Relaxed surfaces of Pd9Te4 (P21/c)

Miller indices refer to the conventional cell with roughly a = 7.5 Å, b = 13.9 Å, c = 8.8 Å, beta = 92.0°. A slab's termination, or an adsorbate's site, needn't be the most stable one. Unless it was free, the lattice is the bulk crystal's, which may come from another functional.

A (110) slab with O added as an adsorbate (1 O, 72 Pd and 32 Te atoms), relaxed in r2SCAN with the first 52 atoms held:
105
Lattice="8.9555 0 0 0.2071 15.9623 0 0 0 27.2538" pbc="T T F"
Pd 2.131 3.269 6.228
Te 5.661 10.418 6.289
Te 7.581 6.616 6.526
Pd 3.377 0.81 6.57
Te 4.806 3.028 6.561
Te 3.04 6.655 6.643
Te 8.732 2.184 6.764
Pd 8.055 11.168 7.149
Pd 5.924 12.946 7.113
Pd 0.697 8.066 7.229
Pd 3.567 11.718 7.228
Pd 6.161 0.909 7.299
Pd 7.132 4.197 7.497
Pd 0.722 5.309 7.511
Te 3.556 14.338 7.539
Te 7.945 14.558 7.596
Pd 3.964 8.972 7.831
Te 1.452 10.453 7.832
Pd 1.266 15.96 7.944
Pd 6.986 8.768 7.983
Pd 5.438 6.496 8.185
Pd 1.192 13.106 8.163
Pd 3.48 4.538 8.317
Pd 1.405 2.651 8.794
Pd 2.36 7.032 9.131
Pd 3.606 0.888 9.228
Pd 5.681 14.797 9.197
Pd 5.497 2.843 9.281
Pd 7.574 12.601 9.36
Pd 7.758 0.796 9.467
Pd 8.16 6.516 9.804
Pd 2.962 11.381 9.968
Pd 8.079 3.611 10.117
Pd 5.62 10.242 10.052
Pd 2.912 14.379 10.234
Te 1.385 4.898 10.305
Te 5.863 5.206 10.469
Te 8.118 9.086 10.465
Te 1.363 0.844 10.672
Te 3.322 8.804 10.713
Te 5.522 0.796 11.045
Te 0.798 12.692 10.987
Te 5.276 12.725 11.005
Pd 3.306 2.949 11.099
Pd 5.882 7.776 11.344
Pd 3.601 6.079 11.434
Pd 7.44 14.301 11.526
Pd 1.114 7.365 11.68
Pd 7.541 11.343 11.845
Pd 8.021 1.096 12.235
Pd 6.1 3.199 12.151
Pd 1.379 10.33 12.223
Pd 7.796 5.621 12.535
Pd 1.148 14.802 12.53
Pd 3.137 12.715 12.606
Pd 5.214 10.155 12.921
Pd 1.615 4.683 12.987
Pd 1.701 1.723 13.144
Pd 7.971 8.637 13.14
Pd 3.256 8.194 13.401
Pd 5.871 12.858 13.638
Te 3.555 15.208 13.629
Te 3.865 3.481 13.693
Te 8.373 3.257 13.85
Te 5.677 7.026 13.994
Te 7.914 15.086 14.067
Te 0.969 6.987 14.255
Te 7.748 11.013 14.437
Te 3.221 10.812 14.494
Pd 0.994 12.414 14.473
Pd 6.45 1.632 14.657
Pd 6.179 4.541 14.731
Pd 3.362 5.858 15.131
Pd 3.654 1.378 15.157
Pd 0.911 9.449 15.25
Pd 1.38 15.769 15.178
Pd 5.596 15.105 15.315
Pd 6.164 9.193 15.388
Pd 1.502 3.167 15.548
Pd 3.547 13.282 15.471
Pd 7.586 13.135 15.895
Pd 3.539 8.713 16.325
Pd 0.877 5.753 16.5
Pd 7.929 2.843 16.693
Pd 5.503 6.681 16.779
Pd 2.284 11.208 16.924
Pd 5.294 11.504 16.915
Pd 8.023 15.757 16.87
Pd 8.053 7.88 17.028
Pd 1.138 13.775 17.089
Te 5.531 1.202 17.234
Pd 3.395 15.584 17.234
Pd 5.524 3.922 17.338
Te 0.984 1.221 17.507
Pd 7.917 10.659 17.487
Pd 3.244 2.491 17.68
Te 3.26 5.146 17.766
Te 7.652 5.298 17.893
Te 1.406 8.575 17.869
Pd 5.817 14.277 17.904
Te 5.709 9.1 18.01
Te 3.492 13.151 18.271
Pd 0.937 3.836 18.381
O 0.941 10.39 18.456
Te 8.022 13.103 18.509

A (110) slab (72 Pd and 32 Te atoms), relaxed in r2SCAN with the first 52 atoms held:
104
Lattice="8.9555 0 0 0.2071 15.9623 0 0 0 27.2538" pbc="T T F"
Pd 2.131 3.269 6.228
Te 5.661 10.418 6.289
Te 7.581 6.616 6.526
Pd 3.377 0.81 6.57
Te 4.806 3.028 6.561
Te 3.04 6.655 6.643
Te 8.732 2.184 6.764
Pd 8.055 11.168 7.149
Pd 5.924 12.946 7.113
Pd 0.697 8.066 7.229
Pd 3.567 11.718 7.228
Pd 6.161 0.909 7.299
Pd 7.132 4.197 7.497
Pd 0.722 5.309 7.511
Te 3.556 14.338 7.539
Te 7.945 14.558 7.596
Pd 3.964 8.972 7.831
Te 1.452 10.453 7.832
Pd 1.266 15.96 7.944
Pd 6.986 8.768 7.983
Pd 5.438 6.496 8.185
Pd 1.192 13.106 8.163
Pd 3.48 4.538 8.317
Pd 1.405 2.651 8.794
Pd 2.36 7.032 9.131
Pd 3.606 0.888 9.228
Pd 5.681 14.797 9.197
Pd 5.497 2.843 9.281
Pd 7.574 12.601 9.36
Pd 7.758 0.796 9.467
Pd 8.16 6.516 9.804
Pd 2.962 11.381 9.968
Pd 8.079 3.611 10.117
Pd 5.62 10.242 10.052
Pd 2.912 14.379 10.234
Te 1.385 4.898 10.305
Te 5.863 5.206 10.469
Te 8.118 9.086 10.465
Te 1.363 0.844 10.672
Te 3.322 8.804 10.713
Te 5.522 0.796 11.045
Te 0.798 12.692 10.987
Te 5.276 12.725 11.005
Pd 3.306 2.949 11.099
Pd 5.882 7.776 11.344
Pd 3.601 6.079 11.434
Pd 7.44 14.301 11.526
Pd 1.114 7.365 11.68
Pd 7.541 11.343 11.845
Pd 8.021 1.096 12.235
Pd 6.1 3.199 12.151
Pd 1.379 10.33 12.223
Pd 7.861 5.577 12.487
Pd 1.076 14.767 12.62
Pd 3.131 12.72 12.669
Pd 4.968 10.279 12.752
Pd 1.654 4.641 12.932
Pd 7.896 8.613 13.108
Pd 1.749 1.726 13.206
Pd 3.153 8.233 13.441
Te 3.916 3.417 13.724
Pd 5.84 12.866 13.652
Te 8.461 3.172 13.804
Te 3.368 15.264 13.796
Te 5.595 6.915 13.857
Te 7.805 15.093 14.115
Te 0.882 6.887 14.221
Pd 0.867 12.303 14.371
Te 7.592 10.911 14.457
Pd 6.38 1.578 14.551
Te 3.23 10.742 14.643
Pd 6.482 4.603 14.786
Pd 3.368 5.843 14.969
Pd 0.816 9.377 15.076
Pd 5.813 9.108 15.216
Pd 0.978 0.016 15.332
Pd 3.632 1.425 15.346
Pd 5.467 15.06 15.372
Pd 3.335 13.254 15.518
Pd 1.722 3.563 15.573
Pd 7.513 13.082 15.875
Pd 8.138 2.573 16.417
Pd 3.276 8.522 16.4
Pd 1.151 6.211 16.743
Pd 5.325 6.48 16.766
Pd 4.959 11.293 16.781
Pd 5.4 3.35 16.898
Pd 7.807 7.749 16.928
Pd 1.848 11.148 16.938
Pd 7.795 15.704 16.917
Pd 0.933 13.8 17.115
Pd 7.88 10.53 17.201
Te 7.578 5.09 17.327
Pd 3.198 15.432 17.363
Te 5.261 0.816 17.544
Te 3.27 4.883 17.684
Te 0.759 1.003 17.939
Pd 3.013 2.282 17.868
Te 1.032 8.809 17.9
Te 5.624 8.929 17.9
Pd 5.647 13.928 17.87
Pd 0.789 3.833 18.219
Te 3.258 12.933 18.285
Te 7.903 12.823 18.499

A (110) slab with CO added as an adsorbate (1 C, 1 O, 72 Pd and 32 Te atoms), relaxed in r2SCAN with the first 52 atoms held:
106
Lattice="8.9555 0 0 0.2071 15.9623 0 0 0 27.2538" pbc="T T F"
Pd 2.131 3.269 6.228
Te 5.661 10.418 6.289
Te 7.581 6.616 6.526
Pd 3.377 0.81 6.57
Te 4.806 3.028 6.561
Te 3.04 6.655 6.643
Te 8.732 2.184 6.764
Pd 8.055 11.168 7.149
Pd 5.924 12.946 7.113
Pd 0.697 8.066 7.229
Pd 3.567 11.718 7.228
Pd 6.161 0.909 7.299
Pd 7.132 4.197 7.497
Pd 0.722 5.309 7.511
Te 3.556 14.338 7.539
Te 7.945 14.558 7.596
Pd 3.964 8.972 7.831
Te 1.452 10.453 7.832
Pd 1.266 15.96 7.944
Pd 6.986 8.768 7.983
Pd 5.438 6.496 8.185
Pd 1.192 13.106 8.163
Pd 3.48 4.538 8.317
Pd 1.405 2.651 8.794
Pd 2.36 7.032 9.131
Pd 3.606 0.888 9.228
Pd 5.681 14.797 9.197
Pd 5.497 2.843 9.281
Pd 7.574 12.601 9.36
Pd 7.758 0.796 9.467
Pd 8.16 6.516 9.804
Pd 2.962 11.381 9.968
Pd 8.079 3.611 10.117
Pd 5.62 10.242 10.052
Pd 2.912 14.379 10.234
Te 1.385 4.898 10.305
Te 5.863 5.206 10.469
Te 8.118 9.086 10.465
Te 1.363 0.844 10.672
Te 3.322 8.804 10.713
Te 5.522 0.796 11.045
Te 0.798 12.692 10.987
Te 5.276 12.725 11.005
Pd 3.306 2.949 11.099
Pd 5.882 7.776 11.344
Pd 3.601 6.079 11.434
Pd 7.44 14.301 11.526
Pd 1.114 7.365 11.68
Pd 7.541 11.343 11.845
Pd 8.021 1.096 12.235
Pd 6.1 3.199 12.151
Pd 1.379 10.33 12.223
Pd 7.919 5.583 12.449
Pd 1.14 14.835 12.452
Pd 3.175 12.74 12.644
Pd 1.663 4.633 12.935
Pd 5.047 10.237 12.878
Pd 7.922 8.62 13.116
Pd 1.715 1.671 13.218
Pd 3.117 8.257 13.49
Te 3.906 3.433 13.714
Pd 5.896 12.876 13.723
Te 3.503 15.328 13.657
Te 8.469 3.153 13.827
Te 5.525 7.026 13.821
Te 7.807 15.064 14.086
Pd 0.784 12.488 14.164
Te 0.943 6.845 14.261
Pd 6.324 4.619 14.518
Te 7.628 10.925 14.487
Te 3.111 10.827 14.556
Pd 6.465 1.784 14.917
Pd 3.417 5.778 15.029
Pd 1.292 15.299 15.186
Pd 3.522 1.48 15.327
Pd 5.949 9.059 15.328
Pd 0.694 9.265 15.266
Pd 5.507 15.168 15.349
Pd 3.355 13.331 15.453
Pd 0.642 1.959 15.892
Pd 7.658 13.136 15.967
Pd 3.318 8.965 16.482
Pd 5.058 11.436 16.54
Pd 4.879 3.782 16.666
Pd 1.609 11.433 16.751
Te 7.235 5.353 16.857
Pd 1.499 6.818 16.87
Pd 7.823 15.843 16.868
Pd 5.031 6.806 17.073
Pd 7.758 7.867 17.235
Pd 7.809 10.64 17.296
Pd 3.29 15.521 17.341
Te 5.223 1.142 17.431
Pd 7.426 2.69 17.546
Pd 0.905 13.982 17.587
Pd 0.612 4.317 17.727
Pd 2.691 2.449 17.786
Pd 5.677 14.014 17.777
Te 5.566 9.233 18.03
Te 3.133 5.126 18.109
Te 1.007 9.15 18.051
Te 0.83 0.61 18.211
Te 3.319 12.967 18.167
Te 7.783 12.878 18.669
C 8.493 3.351 19.104
O 8.427 3.362 20.262

A (110) slab with CO added as an adsorbate (1 C, 1 O, 72 Pd and 32 Te atoms), relaxed in r2SCAN with the first 52 atoms held:
106
Lattice="8.9555 0 0 0.2071 15.9623 0 0 0 27.2538" pbc="T T F"
Pd 2.131 3.269 6.228
Te 5.661 10.418 6.289
Te 7.581 6.616 6.526
Pd 3.377 0.81 6.57
Te 4.806 3.028 6.561
Te 3.04 6.655 6.643
Te 8.732 2.184 6.764
Pd 8.055 11.168 7.149
Pd 5.924 12.946 7.113
Pd 0.697 8.066 7.229
Pd 3.567 11.718 7.228
Pd 6.161 0.909 7.299
Pd 7.132 4.197 7.497
Pd 0.722 5.309 7.511
Te 3.556 14.338 7.539
Te 7.945 14.558 7.596
Pd 3.964 8.972 7.831
Te 1.452 10.453 7.832
Pd 1.266 15.96 7.944
Pd 6.986 8.768 7.983
Pd 5.438 6.496 8.185
Pd 1.192 13.106 8.163
Pd 3.48 4.538 8.317
Pd 1.405 2.651 8.794
Pd 2.36 7.032 9.131
Pd 3.606 0.888 9.228
Pd 5.681 14.797 9.197
Pd 5.497 2.843 9.281
Pd 7.574 12.601 9.36
Pd 7.758 0.796 9.467
Pd 8.16 6.516 9.804
Pd 2.962 11.381 9.968
Pd 8.079 3.611 10.117
Pd 5.62 10.242 10.052
Pd 2.912 14.379 10.234
Te 1.385 4.898 10.305
Te 5.863 5.206 10.469
Te 8.118 9.086 10.465
Te 1.363 0.844 10.672
Te 3.322 8.804 10.713
Te 5.522 0.796 11.045
Te 0.798 12.692 10.987
Te 5.276 12.725 11.005
Pd 3.306 2.949 11.099
Pd 5.882 7.776 11.344
Pd 3.601 6.079 11.434
Pd 7.44 14.301 11.526
Pd 1.114 7.365 11.68
Pd 7.541 11.343 11.845
Pd 8.021 1.096 12.235
Pd 6.1 3.199 12.151
Pd 1.379 10.33 12.223
Pd 7.83 5.618 12.48
Pd 1.132 14.834 12.459
Pd 3.193 12.761 12.664
Pd 1.604 4.641 12.942
Pd 5.049 10.275 12.873
Pd 7.905 8.639 13.13
Pd 1.755 1.662 13.215
Pd 3.157 8.26 13.448
Te 3.898 3.448 13.661
Pd 5.905 12.906 13.705
Te 5.568 7.008 13.845
Te 3.407 15.318 13.776
Te 8.474 3.156 13.886
Te 7.74 15.098 14.068
Te 0.917 6.91 14.242
Pd 0.845 12.343 14.182
Te 7.6 10.957 14.497
Pd 6.262 4.576 14.62
Te 3.154 10.812 14.598
Pd 6.593 1.696 15.003
Pd 3.36 5.784 14.974
Pd 0.785 9.396 15.174
Pd 1.14 14.94 15.229
Pd 3.665 1.536 15.327
Pd 5.98 9.069 15.326
Pd 5.497 15.144 15.379
Pd 3.391 13.273 15.513
Pd 0.675 1.619 15.797
Pd 0.978 4.351 15.928
Pd 7.672 13.141 15.97
Pd 3.375 8.95 16.494
Pd 5.061 11.394 16.696
Pd 1.481 6.938 16.826
Pd 5.233 3.598 16.937
Te 7.518 5.249 16.897
Pd 5.199 6.674 16.88
Pd 1.607 11.468 16.853
Pd 7.829 15.797 16.985
Pd 7.812 7.819 17.234
Pd 7.803 10.596 17.287
Pd 3.218 15.542 17.251
Te 5.248 1.006 17.498
Pd 2.63 2.523 17.643
Te 3.15 5.071 17.682
Pd 0.903 14.018 17.789
Pd 5.648 14.039 17.822
Pd 8.328 2.92 17.926
Te 5.604 9.089 18.029
Te 1.011 9.177 18.096
Te 3.309 12.988 18.234
Te 0.831 0.696 18.354
Te 7.74 12.839 18.659
C 7.599 3.091 19.686
O 7.189 3.243 20.738

A (110) slab (72 Pd and 32 Te atoms), relaxed in r2SCAN with the first 52 atoms held:
104
Lattice="8.9555 0 0 0.2071 15.9623 0 0 0 27.2538" pbc="T T F"
Pd 2.131 3.269 6.228
Te 5.661 10.418 6.289
Te 7.581 6.616 6.526
Pd 3.377 0.81 6.57
Te 4.806 3.028 6.561
Te 3.04 6.655 6.643
Te 8.732 2.184 6.764
Pd 8.055 11.168 7.149
Pd 5.924 12.946 7.113
Pd 0.697 8.066 7.229
Pd 3.567 11.718 7.228
Pd 6.161 0.909 7.299
Pd 7.132 4.197 7.497
Pd 0.722 5.309 7.511
Te 3.556 14.338 7.539
Te 7.945 14.558 7.596
Pd 3.964 8.972 7.831
Te 1.452 10.453 7.832
Pd 1.266 15.96 7.944
Pd 6.986 8.768 7.983
Pd 5.438 6.496 8.185
Pd 1.192 13.106 8.163
Pd 3.48 4.538 8.317
Pd 1.405 2.651 8.794
Pd 2.36 7.032 9.131
Pd 3.606 0.888 9.228
Pd 5.681 14.797 9.197
Pd 5.497 2.843 9.281
Pd 7.574 12.601 9.36
Pd 7.758 0.796 9.467
Pd 8.16 6.516 9.804
Pd 2.962 11.381 9.968
Pd 8.079 3.611 10.117
Pd 5.62 10.242 10.052
Pd 2.912 14.379 10.234
Te 1.385 4.898 10.305
Te 5.863 5.206 10.469
Te 8.118 9.086 10.465
Te 1.363 0.844 10.672
Te 3.322 8.804 10.713
Te 5.522 0.796 11.045
Te 0.798 12.692 10.987
Te 5.276 12.725 11.005
Pd 3.306 2.949 11.099
Pd 5.882 7.776 11.344
Pd 3.601 6.079 11.434
Pd 7.44 14.301 11.526
Pd 1.114 7.365 11.68
Pd 7.541 11.343 11.845
Pd 8.021 1.096 12.235
Pd 6.1 3.199 12.151
Pd 1.379 10.33 12.223
Pd 7.81 5.612 12.478
Pd 1.108 14.846 12.451
Pd 3.175 12.757 12.676
Pd 4.959 10.339 12.802
Pd 1.646 4.702 12.958
Pd 1.758 1.742 13.126
Pd 7.896 8.661 13.142
Pd 3.226 8.215 13.43
Te 3.926 3.482 13.69
Pd 5.883 12.929 13.7
Te 3.372 15.318 13.728
Te 8.483 3.209 13.785
Te 5.673 6.91 13.941
Te 7.69 15.127 14.048
Pd 0.744 12.388 14.059
Te 0.967 6.978 14.284
Te 7.553 10.982 14.511
Pd 6.46 1.761 14.695
Te 3.17 10.822 14.65
Pd 7.016 4.907 15.115
Pd 3.332 5.843 15.068
Pd 0.827 9.506 15.152
Pd 1.091 14.931 15.228
Pd 3.529 1.49 15.253
Pd 5.86 9.127 15.251
Pd 5.436 15.196 15.351
Pd 3.34 13.33 15.522
Pd 0.693 1.63 15.645
Pd 0.835 4.359 15.947
Pd 7.65 13.225 15.953
Pd 4.919 3.686 16.355
Pd 3.302 8.746 16.406
Pd 4.896 11.374 16.68
Pd 5.422 6.584 16.789
Pd 1.329 11.757 16.79
Pd 7.699 15.903 16.873
Pd 1.316 6.835 16.993
Pd 7.599 2.792 17.13
Pd 7.792 8.011 17.16
Pd 7.659 10.75 17.281
Pd 3.125 15.684 17.306
Te 5.206 1.231 17.379
Pd 2.547 2.67 17.528
Te 7.844 5.424 17.575
Te 3.235 5.192 17.745
Pd 5.506 14.017 17.73
Pd 0.79 14.302 17.889
Te 5.513 9.088 17.976
Te 0.995 9.322 17.955
Te 0.618 1.019 18.222
Te 3.134 13.124 18.237
Te 7.651 12.998 18.644
